Relaxed structures: amorphous Si70Ge25P5 oxide

A learned potential made each cell by melting and quenching, and DFT then relaxed it at 0 K.

A cell of the glass, with its volume free (Ge8O67P2Si23), relaxed in r2SCAN+rVV10:
100
Lattice="11.4659 0 0 0 11.4659 0 0 0 11.4659" pbc="T T T"
O 9.922 1.889 0.077
O 3.255 3.054 0.084
Si 9.022 5.185 0.051
O 7.49 5.726 0.133
O 1.654 9.829 0.055
O 10.147 6.308 0.265
Si 2.858 1.521 0.411
Si 2.168 8.337 0.473
Si 5.251 11.274 0.597
Ge 4.183 4.326 0.826
O 8.991 10.9 0.79
O 1.076 7.24 0.953
O 10.548 8.745 1.068
O 9.245 4.094 1.218
O 7.899 8.556 1.202
O 6.051 1.051 1.261
Si 10.973 7.208 1.312
O 5.439 8.127 1.347
Si 9.56 2.548 1.511
Si 9.193 9.468 1.502
O 3.015 8.556 1.9
O 4.613 10.445 1.881
O 2.681 1.407 2.01
O 5.436 3.968 2.084
O 3.257 5.213 2.104
P 4.488 8.926 2.158
O 8.299 1.901 2.27
O 10.808 2.35 2.516
Si 6.934 1.156 2.613
O 10.599 6.714 2.825
O 9.386 9.746 3.09
O 7.126 11.08 3.087
Ge 4.53 4.89 3.326
Si 2.206 1.359 3.537
O 4.668 8.826 3.7
O 1.226 0.127 3.873
O 6.276 1.942 3.872
O 1.43 2.718 3.982
Si 11.275 2.885 3.971
Si 8.26 10.404 4.016
O 10.809 4.404 4.11
O 5.155 6.311 4.097
Si 10.78 5.999 4.268
O 3.547 1.109 4.416
O 1.097 9.039 4.481
O 4.277 3.841 4.713
Ge 4.828 2.204 4.757
Si 4.576 7.622 4.843
O 8.82 0.124 4.939
O 0.751 6.429 4.865
O 7.647 9.194 4.889
O 10.611 2.045 5.188
O 3.064 7.471 5.321
Ge 1.081 10.583 5.288
O 9.622 6.351 5.375
Si 1.482 7.747 5.398
Si 9.972 0.739 5.879
O 5.491 8.041 6.113
O 5.699 10.846 6.122
O 11.105 11.074 6.146
Ge 6.652 9.301 6.288
O 2.401 10.707 6.433
O 5.189 1.818 6.459
O 0.93 8.236 6.838
Si 9.403 6.173 6.985
P 5.413 0.475 7.165
O 9.207 1.129 7.248
O 8.796 4.722 7.374
O 8.344 7.249 7.618
O 7.609 9.651 7.683
O 10.807 6.401 7.768
O 4.216 0.098 8.023
Si 2.912 10.479 7.958
O 6.61 0.656 8.067
Si 0.013 7.844 8.131
O 3.265 6.138 8.316
O 10.215 8.878 8.314
O 3.479 9.044 8.324
Si 8.116 1.237 8.417
Si 8.611 8.619 8.498
O 7.822 2.757 8.776
Si 8.158 4.326 8.816
O 1.858 10.993 9.049
O 6.802 5.145 9.142
Ge 2.842 7.516 9.114
O 1.035 7.886 9.36
O 8.51 0.337 9.669
O 9.219 4.587 10.018
O 8.236 8.738 10.052
O 6.002 7.447 10.31
O 11.061 10.96 10.282
Si 6.273 5.866 10.5
Si 1.187 11.013 10.519
Ge 9.684 0.284 10.931
O 3.199 7.783 10.855
O 4.92 5.131 10.977
O 6.084 10.272 11.125
O 1.507 1.01 11.169
O 4.008 0.504 11.311
Ge 6.844 8.665 11.256

A cell of the glass, with its volume free (Ge8O67P2Si23), relaxed in r2SCAN+rVV10:
100
Lattice="11.795 0 0 0 11.795 0 0 0 11.795" pbc="T T T"
Ge 1.515 7.887 0.023
Ge 8.267 4.444 0.32
O 7.492 8.515 0.316
O 5 4.353 0.444
O 7.323 5.877 0.422
Si 4.49 8.46 0.468
O 9.307 10.67 0.749
O 5.092 9.934 0.791
O 1.044 6.445 0.883
O 2.903 8.51 0.898
Si 7.073 7.246 1.226
O 5.438 7.409 1.292
O 9.115 1.438 1.43
Si 4.164 3.873 1.718
O 2.671 4.463 1.675
O 7.009 11.552 1.706
O 4.125 2.269 1.84
Si 8.638 11.71 1.775
O 8.63 4.121 2.006
Si 1.673 5.649 2.135
Si 5.676 10.697 2.097
O 8.077 7.214 2.504
O 4.496 11.648 2.646
O 1.924 0.97 2.706
Ge 9.089 2.614 2.733
Si 3.577 1.139 2.86
O 0.451 4.941 2.926
O 4.991 4.367 3.028
O 2.546 6.683 3.059
O 6.076 9.645 3.273
O 9.181 11.451 3.292
O 10.621 2.898 3.505
O 8.064 1.909 3.991
O 5.533 6.679 3.964
Si 8.744 7.403 3.966
Si 11.657 3.983 4.098
O 10.385 7.247 4.068
P 5.103 5.312 4.251
Ge 1.693 1.514 4.398
Si 8.466 0.414 4.549
O 3.477 1.579 4.471
O 8.338 8.89 4.461
Si 6.945 9.704 4.647
Si 2.713 6.624 4.673
O 1.059 3.094 4.754
O 3.664 5.265 4.93
O 8.189 6.258 4.959
O 7.205 11.29 4.954
O 1.167 6.582 5.139
O 0.638 0.348 5.194
O 6.114 4.528 5.156
O 11.008 4.977 5.224
Si 11.336 6.584 5.237
O 3.442 7.765 5.551
O 9.446 0.537 5.81
Si 7.39 5.259 5.913
O 6.25 9.075 5.946
O 11.772 10.052 6.308
O 8.448 4.126 6.378
O 11.095 7.482 6.588
P 0.69 11.436 6.604
Si 3.28 8.211 7.107
O 6.711 6.006 7.157
Si 0.162 8.702 7.247
O 2.013 11.377 7.2
O 1.721 8.415 7.321
Si 9.842 0.734 7.353
O 11.427 0.389 7.49
Si 5.86 9.42 7.474
O 4.24 9.451 7.469
O 9.696 2.272 7.779
Si 9.048 3.731 7.827
O 6.464 10.84 7.917
O 3.723 7.072 8.208
O 8.969 11.591 8.334
O 10.123 4.783 8.443
O 6.476 8.352 8.533
Ge 6.899 6.685 8.735
O 11.491 9.051 8.733
O 7.774 3.808 8.831
Si 7.471 11.503 8.978
O 6.919 1.189 9.231
O 8.508 6.641 9.352
O 5.137 3.196 9.727
Si 9.796 5.737 9.729
Ge 6.832 2.765 9.848
Si 3.434 7.08 9.801
O 5.954 5.868 9.921
O 10.989 6.79 10.006
O 1.954 7.636 10.137
Si 11.026 8.414 10.138
O 3.334 5.527 10.321
O 9.556 9.013 10.293
O 7.439 10.745 10.397
Ge 4.83 4.7 10.549
O 4.458 8.014 10.686
O 9.614 4.815 11.066
Ge 8.445 9.725 11.363
O 7.412 3.047 11.477
O 0.084 8.828 11.479

A cell of the glass, with its volume free (Ge8O67P2Si23), relaxed in r2SCAN+rVV10:
100
Lattice="11.3497 0 0 0 11.3497 0 0 0 11.3497" pbc="T T T"
O 1.516 0.576 0.09
O 3.836 3.791 0.108
O 10.021 9.858 0.49
Si 2.093 10.461 0.517
Ge 0.161 6.253 0.566
P 8.491 10.281 0.55
O 10.519 4.812 0.723
O 8.634 3.045 0.815
O 1.815 5.904 0.789
Ge 9.734 1.685 0.86
Si 8.953 4.61 0.869
Si 5.239 7.091 0.883
O 4.84 8.65 0.941
O 8.575 0.393 1.135
O 7.728 9.331 1.339
Ge 2.971 4.643 1.412
O 1.047 9.629 1.423
O 3.389 10.706 1.43
O 4.198 6.045 1.474
O 10.833 7.502 1.593
O 1.575 3.421 1.749
Si 10.898 9.12 1.692
O 6.593 6.877 1.767
Si 4.585 9.799 2.025
O 10.879 1.785 2.153
O 5.784 10.847 2.367
O 8.625 5.166 2.495
Si 0.53 2.911 2.834
Si 7.156 6.027 2.944
O 3.496 4.078 3.053
O 10.409 9.583 3.176
O 10.924 4.176 3.345
O 6.348 4.713 3.376
O 4.202 9.033 3.416
Si 6.298 0.042 3.791
O 8.658 2.853 3.754
Si 9.399 4.262 3.779
O 7.885 0.355 3.968
O 5.484 1.419 4.126
Ge 4.742 4.618 4.075
O 7.59 7.068 4.076
O 0.94 2.225 4.274
O 4.45 6.283 4.611
Si 10.611 9.107 4.722
Si 8.524 1.602 4.793
O 10.322 7.512 4.79
Si 4.49 9.495 4.939
O 5.882 10.318 4.949
O 9.116 5.054 5.143
O 0.808 9.305 5.137
O 10.013 1.277 5.312
Ge 8.825 6.777 5.257
O 3.237 10.409 5.383
Si 0.225 1.631 5.617
O 4.906 3.692 5.554
Ge 5.715 2.16 5.699
O 9.603 9.886 5.766
O 7.471 2.069 5.96
O 4.656 8.268 5.986
Si 1.771 10.247 6.027
O 1.062 0.343 6.112
P 4.74 6.716 6.091
O 5.937 6.163 6.706
O 8.226 7.51 6.682
O 3.415 6.351 6.822
O 0.174 2.63 6.889
O 4.933 1.298 6.971
Ge 8.894 9.925 7.362
O 2.195 4.063 7.523
O 1.994 9.543 7.484
O 10.173 6.315 7.878
O 7.152 9.857 7.882
Si 2.756 5.501 8.022
Si 8.884 7.252 8.15
O 8.884 0.17 8.202
Si 0.92 3.282 8.158
O 1.491 6.427 8.423
O 9.509 8.718 8.507
Si 4.79 1.174 8.578
O 3.619 0.101 8.86
Si 0.021 5.966 8.901
O 11.344 4.349 8.961
Ge 2.212 10.415 8.965
Si 7.479 11.053 8.982
O 7.783 6.544 9.063
O 0.629 11.184 9.12
O 6.227 0.681 9.203
O 4.435 2.597 9.223
O 3.751 5.21 9.237
O 1.355 2.263 9.333
O 6.11 4.434 9.931
Si 4.524 4.001 10.012
Si 0.632 1.078 10.169
Si 6.886 5.832 10.194
O 11.067 6.73 10.291
O 7.976 10.488 10.447
O 2.41 9.598 10.501
O 10.498 1.511 10.657
O 5.768 6.863 10.714
O 8.007 5.488 11.329

A cell of the glass, with its volume free (Ge8O67P2Si23), relaxed in r2SCAN+rVV10:
100
Lattice="11.5682 0 0 0 11.5682 0 0 0 11.5682" pbc="T T T"
O 8.542 4.649 0.151
O 3.952 9.546 0.394
O 9.761 11.211 0.862
O 2.943 2.881 0.981
Si 4.219 8.062 0.987
O 2.476 0.226 1.148
Si 6.431 1.286 1.196
O 11.105 8.611 1.259
O 7.144 2.723 1.36
Si 8.261 3.859 1.521
O 5.725 7.857 1.642
O 4.909 1.299 1.77
Si 3.298 1.476 1.802
O 7.374 0.179 1.906
O 9.709 3.318 2.004
O 3.262 7.703 2.228
Si 8.925 11.423 2.242
O 9.748 6.32 2.274
O 7.642 4.886 2.632
O 0.95 6.664 2.579
Ge 11.003 7.473 2.574
P 6.228 8.176 3.104
O 9.166 10.1 3.135
O 9.531 1.043 3.162
O 0.318 2.243 3.232
Si 10.285 2.459 3.243
O 7.64 7.502 3.19
O 2.808 1.552 3.337
Si 8.482 6.107 3.254
Si 2.294 7.111 3.354
O 6.189 9.586 3.451
O 5.392 7.252 4.092
O 10.692 8.2 4.105
O 2.708 5.769 4.157
Si 1.569 2.047 4.252
Si 10.052 9.656 4.404
O 2.072 8.234 4.498
O 9.948 3.277 4.608
O 9.041 5.767 4.737
O 11.259 10.671 4.743
O 2.014 3.426 4.938
O 0.13 5.27 5.006
Si 1.736 4.965 5.188
Si 10.174 4.727 5.292
O 1.197 1.156 5.556
Si 5.417 7.542 5.722
O 9.116 9.495 5.678
Si 2.613 8.724 5.948
O 2.329 10.299 6.036
Ge 0.788 11.105 6.024
O 6.817 8.22 6.084
O 4.199 8.507 6.096
O 5.214 6.141 6.492
O 2.172 5.389 6.693
Si 8.119 8.913 6.747
O 5.964 3.595 6.884
O 9.932 4.592 6.878
O 1.866 7.946 7.171
O 3.415 2.695 7.486
Si 5.855 5.111 7.556
O 0.067 10.648 7.567
O 8.802 7.768 7.689
O 7.7 10.145 7.71
Si 1.765 6.472 7.825
Si 4.906 3.028 8.032
O 0.589 3.335 8
Ge 10.999 4.616 8.239
O 7.151 5.797 8.195
O 0.24 6.177 8.331
Ge 2.037 2.56 8.538
O 1.73 0.875 8.598
O 4.897 4.522 8.769
Si 7.847 7.101 8.829
O 5.486 1.782 8.858
O 2.725 6.285 9.119
Ge 0.626 11.229 9.141
Si 7.128 9.874 9.2
O 6.8 8.271 9.295
O 5.787 10.734 9.364
O 9.987 4.374 9.607
O 10.732 0.181 9.94
Si 5.387 0.609 9.958
O 2.717 3.112 10.081
O 8.682 6.664 10.111
O 10.632 9.052 10.271
O 1.607 10.305 10.32
O 8.168 10.333 10.347
O 3.859 0.452 10.444
Si 9.528 5.439 10.737
Si 2.652 6.45 10.726
Ge 9.817 10.548 10.831
O 1.55 7.598 11.05
O 6.355 0.984 11.181
O 10.841 6.19 11.335
O 4.046 6.995 11.349
Ge 11.411 7.843 11.272
Ge 2.944 10.837 11.331
P 2.024 3.513 11.439
O 0.611 3.165 11.503
O 2.338 5.051 11.521

A cell of the glass, with its volume free (Ge8O67P2Si23), relaxed in r2SCAN+rVV10:
100
Lattice="11.3223 0 0 0 11.3223 0 0 0 11.3223" pbc="T T T"
Si 2.475 0.306 0.026
P 9.687 3.468 0.011
O 9.928 9.96 0.077
O 2.084 1.859 0.341
O 3.375 6.449 0.315
O 5.668 0.893 0.41
O 0.464 6.601 0.577
Si 1.893 5.824 0.738
O 9.904 4.758 0.784
Si 10.192 6.437 0.83
O 6.777 7.243 0.778
O 8.9 2.484 0.875
Si 11.169 10.566 0.906
O 5.626 9.801 1.283
O 3.396 11.151 1.257
O 10.777 0.704 1.527
Si 4.99 11.26 1.526
Si 3.951 6.179 1.882
Si 9.43 1.413 2.04
Ge 6.131 8.299 2.01
O 8.287 0.273 2.132
O 4.955 4.938 2.144
O 0.239 9.575 2.121
O 9.53 7.021 2.157
O 2.39 5.751 2.313
O 4.65 7.511 2.535
O 5.225 0.579 2.983
O 7.364 5.973 3.034
O 7.321 8.915 3.156
O 9.72 2.33 3.309
O 6.615 3.089 3.342
Ge 6.123 4.818 3.482
Ge 8.104 10.438 3.479
O 10.9 5.61 3.61
Ge 9.096 6.051 3.626
Ge 0.013 9.827 3.826
Ge 6.27 1.506 4.037
O 9.639 10.016 4.168
O 0.708 0.045 4.332
O 8.682 4.527 4.534
O 7.37 0.229 4.589
O 0.672 8.454 4.639
Si 9.59 3.211 4.676
O 1.971 4.738 4.832
O 3.231 1.433 4.921
Si 0.393 5.11 4.91
O 5.21 5.378 4.885
O 9.055 7.29 4.977
O 11.034 3.65 5.249
Ge 1.981 0.362 5.472
O 6.599 7.4 5.517
O 5.736 1.883 5.634
O 2.828 10.202 5.733
O 8.926 2.231 5.756
O 4.311 8.042 5.855
P 7.976 7.577 6.03
Si 4.222 1.923 6.133
O 0.221 6.288 6.065
Si 4.916 6.514 6.077
Si 0.534 7.874 6.162
Si 2.714 4.547 6.279
O 3.853 3.428 6.46
O 3.429 5.914 6.625
O 8.218 9.039 6.56
Si 3.248 8.938 6.654
O 9.73 11.311 6.776
O 1.385 1.184 6.905
O 10.737 8.781 6.917
O 1.878 8.149 7.007
Si 9.452 1.552 7.106
O 1.497 3.975 7.227
O 8.245 6.643 7.264
Si 9.538 9.78 7.26
O 4.069 1.016 7.451
O 5.662 6.222 7.517
Si 0.966 2.53 7.715
O 10.675 2.382 7.774
O 3.926 9.509 8.031
O 7.344 4.293 8.132
O 8.285 1.78 8.203
Si 7.06 5.889 8.161
Ge 4.251 11.095 8.63
O 9.39 9.936 8.846
Si 7.745 3.042 9.033
O 1.523 2.505 9.244
O 5.87 11.206 9.244
O 7.135 6.426 9.666
O 3.186 0.165 9.927
O 6.601 2.409 9.958
O 8.901 3.715 10.054
Si 8.751 10.126 10.304
Si 6.528 0.831 10.382
O 7.65 8.965 10.43
O 8.035 0.234 10.558
Si 1.339 2.949 10.764
Si 7.714 7.4 10.803
O 9.297 6.996 10.932
O 11.013 2.82 10.99
O 1.698 4.431 11.235
O 1.114 10.758 11.266
